Relaxed surfaces of Ce6NbO12 (R-3)

Miller indices refer to the conventional cell with roughly a = 10.1 Å, c = 9.7 Å. A slab's termination, or an adsorbate's site, needn't be the most stable one. Unless it was free, the lattice is the bulk crystal's, which may come from another functional.

A (21-31) slab (24 Ce, 4 Nb and 48 O atoms, net moment 20 μB), relaxed in r2SCAN:
76
Lattice="6.6932 0 0 3.0007 13.7189 0 0 0 27.3438" pbc="T T F"
O 6.551 7.994 8.023
O 3.207 9.808 8.09
O 6.362 12.013 8.151
O 3.116 6.124 8.282
O 0.451 0.266 8.553
O 2.882 1.769 8.592
Ce 7.58 9.973 8.661
Ce 4.637 0.026 8.828
Ce 4.398 7.968 8.894
Ce 4.029 4.111 8.993
Ce 4.213 11.658 8.954
Ce 7.732 6.332 9.098
Nb 1.082 1.959 9.26
O 5.809 2.434 9.331
O 1.586 3.905 9.476
O 5.571 5.864 9.649
O 8.621 11.745 9.752
O 5.481 9.835 9.884
O 8.41 8.351 10.212
O 4.312 0.153 11.052
O 1.179 1.679 11.102
O 4.131 4.075 11.244
O 4.216 11.992 11.31
O 1.379 6.051 11.594
O 3.944 7.598 11.607
Ce 5.381 2.061 11.872
Ce 5.591 5.903 11.978
Ce 2.034 3.822 12.132
Nb 2.053 7.939 12.11
Ce 5.111 9.893 12.123
Ce 8.681 12.027 12.06
Ce 5.303 13.672 12.391
O 6.735 8.192 12.59
O 2.63 9.768 12.6
O 6.519 3.777 12.876
O 6.571 11.708 12.867
O 3.381 1.943 13.075
O 6.453 0.358 13.247
O 2.241 7.536 14.097
O 5.313 5.952 14.269
O 2.175 4.118 14.467
O 5.124 9.906 14.477
O 9.065 11.846 14.744
O 4.96 13.421 14.753
Ce 6.391 7.942 14.953
Ce 6.66 4.073 15.211
Ce 6.584 11.721 15.22
Nb 9.641 13.675 15.234
Ce 3.013 9.586 15.284
Ce 3.102 1.992 15.366
Ce 3.312 5.834 15.471
O 4.75 0.297 15.737
O 0.622 1.844 15.75
O 7.479 9.621 16.033
O 4.563 3.82 16.1
O 7.514 6.215 16.242
O 4.381 7.742 16.291
O 3.284 13.262 17.132
O 6.214 11.779 17.46
O 3.073 9.869 17.592
O 3.122 2.03 17.694
O 7.107 3.99 17.867
O 2.885 5.46 18.013
Nb 7.611 5.936 18.083
Ce 0.962 1.563 18.245
Ce 4.664 3.784 18.351
Ce 7.481 9.956 18.39
Ce 4.057 7.868 18.516
Ce 7.296 13.646 18.45
Ce 4.114 11.641 18.682
O 5.812 6.125 18.751
O 8.243 7.629 18.79
O 5.578 1.771 19.061
O 5.332 9.601 19.193
O 8.488 11.805 19.253
O 5.143 13.62 19.321

A (0001) slab (24 Ce, 4 Nb and 48 O atoms, net moment 20 μB), relaxed in r2SCAN:
76
Lattice="10.1482 0 0 5.0741 8.7886 0 0 0 27.3845" pbc="T T F"
O 1.708 0.399 7.924
O 8.949 1.28 7.924
O 4.566 7.11 7.924
O 11.42 4.258 8.257
O 8.125 5.558 8.257
O 10.899 7.761 8.257
Nb 0 0 8.707
Ce 9.328 3.611 8.738
Ce 12.505 6.273 8.738
Ce 8.612 7.694 8.738
Ce 6.688 0.99 9.046
Ce 2.587 2.502 9.046
Ce 5.947 5.297 9.046
O 4.291 1.005 9.443
O 7.132 3.214 9.443
O 3.799 4.57 9.443
O 10.68 1.717 9.946
O 6.295 7.469 9.946
O 13.469 8.391 9.946
O 9.556 4.224 11.029
O 11.86 6.164 11.029
O 9.028 7.189 11.029
O 6.401 1.235 11.376
O 2.943 2.628 11.376
O 5.879 4.926 11.376
Ce 4.255 0.688 11.926
Ce 7.425 3.341 11.926
Ce 3.543 4.76 11.926
Nb 10.148 5.859 12.092
Ce 10.928 2.258 12.204
Ce 6.64 6.985 12.204
Ce 12.877 8.334 12.204
O 2.104 0.337 12.74
O 8.804 1.654 12.74
O 4.314 6.798 12.74
O 11.284 4.57 13.133
O 8.464 5.52 13.133
O 10.697 7.487 13.133
O 4.526 1.302 14.251
O 6.758 3.268 14.251
O 3.939 4.218 14.251
O 10.908 1.991 14.645
O 6.418 7.135 14.645
O 13.118 8.452 14.645
Ce 2.345 0.454 15.18
Ce 8.582 1.804 15.18
Ce 4.295 6.531 15.18
Nb 5.074 2.93 15.292
Ce 11.68 4.029 15.458
Ce 7.798 5.448 15.458
Ce 10.968 8.1 15.458
O 9.344 3.863 16.008
O 12.279 6.16 16.008
O 8.822 7.554 16.008
O 6.194 1.599 16.355
O 3.362 2.625 16.355
O 5.666 4.564 16.355
O 1.753 0.398 17.439
O 8.927 1.319 17.439
O 4.542 7.072 17.439
O 11.423 4.219 17.941
O 8.09 5.575 17.941
O 10.931 7.783 17.941
Ce 9.275 3.492 18.338
Ce 12.635 6.287 18.338
Ce 8.534 7.799 18.338
Ce 6.611 1.095 18.647
Ce 2.717 2.516 18.647
Ce 5.895 5.178 18.647
Nb 0 0 18.678
O 4.323 1.027 19.127
O 7.097 3.23 19.127
O 3.802 4.531 19.127
O 10.657 1.678 19.46
O 6.273 7.509 19.46
O 13.515 8.39 19.46

A (3-1-21) slab (24 Ce, 4 Nb and 48 O atoms, net moment 16 μB), relaxed in r2SCAN:
76
Lattice="6.6932 0 0 -3.0007 13.7189 0 0 0 30.1929" pbc="T T F"
O 0.768 11.092 7.993
Ce 1.664 12.89 8.798
O 3.81 12.449 9.182
O -0.642 7.354 9.394
Ce 0.521 9.509 9.392
O 5.587 1.258 9.526
O 2.481 8.815 10.108
Ce 0.935 0.718 10.235
O 3.128 0.05 10.34
O 2.225 2.639 10.645
O 1.591 11.456 10.594
Nb -0.623 6.113 10.737
Ce 3.719 10.734 10.707
O 1.207 5.687 10.973
Ce 4.359 2.084 11.208
O -0.799 10.128 11.189
O 5.598 4.27 11.549
Ce 2.54 7.372 11.871
O -2.347 12.681 11.976
O 4.855 6.845 12.07
Ce 0.121 12.289 12.116
O 0.172 1.608 12.39
Ce 1.299 3.743 12.38
O 3.565 9.413 12.686
O 4.73 0.087 12.98
O 3.406 2.928 13.187
Ce -0.945 8.817 13.227
O 2.55 5.655 13.521
Nb 6.647 0.034 13.573
O 1.182 8.097 13.596
Ce 4.662 4.87 13.811
O 0.346 10.782 13.788
O -1.09 13.673 14.125
O 0.18 4.314 14.39
Ce 2.467 9.918 14.59
O 3.475 12.085 14.748
Ce 3.573 1.475 14.948
O -1.32 6.886 14.991
O 6.013 1.009 15.202
Ce 1.119 6.42 15.245
O -1.784 9.528 15.445
Ce -0.775 11.696 15.603
O 4.512 3.58 15.803
O 2.782 7.941 16.068
Ce 0.031 3.024 16.382
O 1.346 10.832 16.405
Nb 4.739 7.861 16.62
O 0.51 13.516 16.597
O 2.143 2.239 16.672
O 1.287 4.967 17.006
Ce 2.637 12.796 16.966
O -0.038 7.808 17.213
O -1.873 12.201 17.507
Ce 3.393 4.152 17.813
O 4.521 6.286 17.803
O -0.162 1.05 18.123
Ce 1.571 9.324 18.076
O 4.039 8.933 18.217
Ce 2.153 0.522 18.322
O 5.787 3.625 18.644
Ce 0.333 5.81 18.985
O 2.491 11.485 19.004
O 3.486 2.208 19.22
Nb 5.316 1.781 19.455
O 2.468 5.256 19.548
Ce -2.027 10.88 19.486
O 0.101 10.157 19.599
O 1.565 7.845 19.853
Ce 3.758 7.176 19.958
O -0.789 12.798 20.085
O -0.894 6.637 20.667
O 5.335 0.541 20.799
Ce 1.171 12.104 20.801
O 4.575 9.164 21.011
Ce 0.028 8.724 21.395
O 0.924 10.522 22.199

A (11-20) slab (18 Ce, 3 Nb and 36 O atoms, net moment 15 μB), relaxed in r2SCAN:
57
Lattice="6.6932 0 0 -2.0005 8.4974 0 0 0 30.449" pbc="T T F"
Ce 1.366 3.238 7.991
O 2.352 5.299 8.061
O 3.318 2.776 8.742
Ce 4.461 4.825 8.805
O 0.562 1.45 9.107
O -1.415 6.988 9.127
O 0.031 4.413 9.268
Ce 1.017 6.728 9.381
O 2.825 8.288 9.739
Nb 6.662 0.018 10.208
O 0.073 8.465 10.822
Ce 3.589 1.763 10.868
O 4.505 4.139 10.945
O 1.341 5.86 11.396
O 5.932 1.526 11.499
Ce 0.012 3.765 11.669
O 4.548 7.439 11.981
O 2.137 3.239 12.226
Ce 3.429 5.348 12.546
Ce 0.238 7.377 12.891
O 3.518 0.979 13.117
O -0.79 5.281 13.498
Ce 5.646 0.433 13.68
O 2.325 6.836 13.911
O -0.36 2.689 14.128
O 1.154 0.139 14.44
Ce 2.098 2.371 14.382
O 3.75 4.106 14.667
Nb -1 4.249 15.225
O 0.943 4.392 15.782
O 3.539 8.358 16.009
Ce 2.594 6.126 16.067
O 5.052 5.808 16.321
O 2.368 1.662 16.538
Ce -0.954 8.065 16.769
O 5.483 3.216 16.951
O 1.175 7.518 17.332
Ce 4.455 1.12 17.558
Ce 1.263 3.149 17.904
O 2.556 5.258 18.223
O 0.145 1.059 18.468
Ce 4.68 4.732 18.78
O -1.239 6.972 18.95
O 3.351 2.638 19.053
O 0.187 4.358 19.504
O 4.62 0.032 19.627
Ce 1.103 6.734 19.581
Nb -1.97 8.479 20.241
O 1.868 0.21 20.711
Ce 3.676 1.769 21.068
O 4.662 4.084 21.181
O 6.107 1.509 21.322
O 4.131 7.047 21.342
Ce 0.231 3.673 21.644
O 1.375 5.722 21.707
O 2.341 3.198 22.388
Ce 3.327 5.259 22.458

A (10-10) slab (24 Ce, 4 Nb and 48 O atoms, net moment 20 μB), relaxed in r2SCAN:
76
Lattice="9.707 0 0 0 10.1482 0 0 0 26.9509" pbc="T T F"
O 0.422 1.059 7.72
O 7.027 3.485 7.945
Ce 9.244 3.326 7.968
O 4.092 5.638 8.1
O 8.711 5.686 8.119
Ce 6.451 5.698 8.486
Ce 3.455 7.712 8.713
O 5.75 7.827 8.79
O 1.174 8.613 8.813
Nb 0.179 0.051 9.249
O 4.06 2.108 9.466
O 8.612 1.765 9.683
Ce 6.318 2.373 9.73
O 0.722 4.156 9.705
Ce 3.159 4.205 9.674
Ce 0.054 6.619 9.902
O 8.607 9.017 10.188
O 2.537 6.386 10.304
O 5.416 4.511 10.429
O 7.51 6.198 10.748
O 3.919 8.803 10.712
O 1.118 0.622 10.784
Ce 6.355 8.527 10.856
O 5.836 0.692 11.128
Ce 3.455 0.841 11.293
Ce 0.11 2.793 11.572
O 2.553 3.017 11.67
O 7.496 3.386 11.747
Nb 6.466 5.111 12.09
O 0.561 7.137 12.218
O 5.386 6.752 12.36
Ce 3.052 7.407 12.372
Ce 9.566 9.283 12.726
O 7.201 9.296 12.953
O 9.064 1.305 13.244
Ce 6.642 1.495 13.17
O 2.198 9.548 13.263
O 5.413 3.936 13.351
O 4.294 1.138 13.6
O 0.643 3.769 13.707
O 7.509 5.674 13.688
Ce 3.065 3.579 13.781
O 2.506 5.926 13.997
Ce 0.141 5.939 14.225
Ce 6.655 7.816 14.579
O 4.321 8.47 14.591
O 9.146 8.085 14.733
Nb 3.241 10.111 14.861
O 2.211 1.688 15.204
O 7.154 2.057 15.28
Ce 9.597 2.281 15.378
Ce 6.252 4.233 15.658
O 3.871 4.382 15.823
Ce 3.352 6.695 16.095
O 8.589 4.452 16.167
O 5.788 6.419 16.239
O 2.197 9.024 16.203
O 4.291 0.563 16.521
O 7.17 8.836 16.646
O 1.1 6.205 16.763
Ce 9.653 8.603 17.049
O 8.985 0.918 17.246
Ce 3.389 2.701 17.221
Ce 6.548 0.869 17.277
O 1.095 3.31 17.268
O 5.647 2.966 17.485
Nb 9.528 5.023 17.702
O 8.533 6.609 18.138
O 3.957 7.395 18.161
Ce 6.252 7.51 18.238
Ce 3.256 9.525 18.465
O 0.996 9.536 18.832
O 5.615 9.585 18.851
O 2.68 1.59 19.006
Ce 0.463 1.748 18.983
O 9.285 4.015 19.231

A (4-1-32) slab (30 Ce, 5 Nb and 60 O atoms, net moment 21 μB), relaxed in r2SCAN:
95
Lattice="6.6932 0 0 2.6922 19.7941 0 0 0 27.5891" pbc="T T F"
O 4.84 8.581 7.993
O 6.395 17.973 7.965
Ce 6.73 7.859 8.492
O 2.12 6.98 8.665
O 4.968 14.189 8.767
Ce 7.336 19.606 8.999
O 7.959 9.543 9.184
Ce 6.198 16.219 9.159
O 2.819 19.122 9.293
Ce 3.42 8.771 9.591
O 6.346 5.738 9.731
O 8.185 15.447 9.74
O 5.597 1.805 9.934
Ce 1.963 5.302 10.026
Nb 5.045 12.806 9.962
O 6.887 12.376 10.116
O 4.608 10.881 10.443
Ce 0.931 1.097 10.562
Ce 2.732 17.211 10.595
O 7.29 17.971 10.593
O 3.133 0.52 10.696
O 5.92 8.144 10.767
O 2.216 3.232 11.021
O 3.746 6.455 10.998
O 4.916 16.567 11.076
Ce 7.016 10.229 11.154
Ce 8.206 13.833 11.331
O 3.83 13.307 11.401
Nb 5.645 6.291 11.471
O 2.424 9.248 11.728
Ce 4.403 2.322 11.753
O 0.987 6.069 12.02
O 3.367 18.97 12.09
O 5.502 4.444 12.317
Ce 5.823 18.539 12.271
O 2.533 15.723 12.453
O 8.225 11.86 12.622
Ce 3.659 11.051 12.73
O 6.911 1.738 12.79
Ce 4.716 15.01 12.934
O 6.854 14.27 13.148
O 4.766 0.161 13.219
Ce 1.238 3.858 13.159
Ce 2.618 7.486 13.156
O 5.863 10.422 13.197
O 5.046 6.961 13.326
Nb 0 0 13.795
O 3.351 2.915 13.752
O 6.034 16.88 13.837
O 4.34 12.833 14.263
O 2.531 5.524 14.441
O 3.522 9.372 14.392
Ce 6.767 12.308 14.433
Ce 8.148 15.936 14.43
O 4.619 19.633 14.37
Ce 4.669 4.784 14.655
O 2.474 18.057 14.799
Ce 5.726 8.744 14.859
O 1.161 7.934 14.967
O 6.852 4.071 15.137
Ce 3.563 1.255 15.318
O 3.884 15.35 15.272
O 6.019 0.824 15.5
O 8.399 13.725 15.569
Ce 4.983 17.472 15.836
O 6.962 10.546 15.861
Nb 3.74 13.503 16.118
O 5.556 6.487 16.188
Ce 1.179 5.961 16.258
Ce 2.369 9.565 16.435
O 4.47 3.227 16.513
O 5.639 13.339 16.591
O 7.169 16.562 16.569
O 3.466 11.65 16.822
O 6.253 19.274 16.893
O 2.095 1.823 16.996
Ce 6.653 2.583 16.994
Ce 8.455 18.697 17.028
O 4.777 8.913 17.146
O 2.498 7.419 17.473
Nb 4.341 6.988 17.627
Ce 7.422 14.492 17.564
O 3.789 17.989 17.655
O 1.201 4.348 17.85
O 3.039 14.056 17.858
Ce 5.965 11.023 17.998
O 6.567 0.672 18.296
Ce 3.187 3.575 18.43
O 1.426 10.252 18.405
Ce 2.049 0.188 18.59
O 4.418 5.606 18.822
O 7.266 12.814 18.924
Ce 2.655 11.935 19.097
O 2.99 1.821 19.624
O 4.545 11.213 19.597
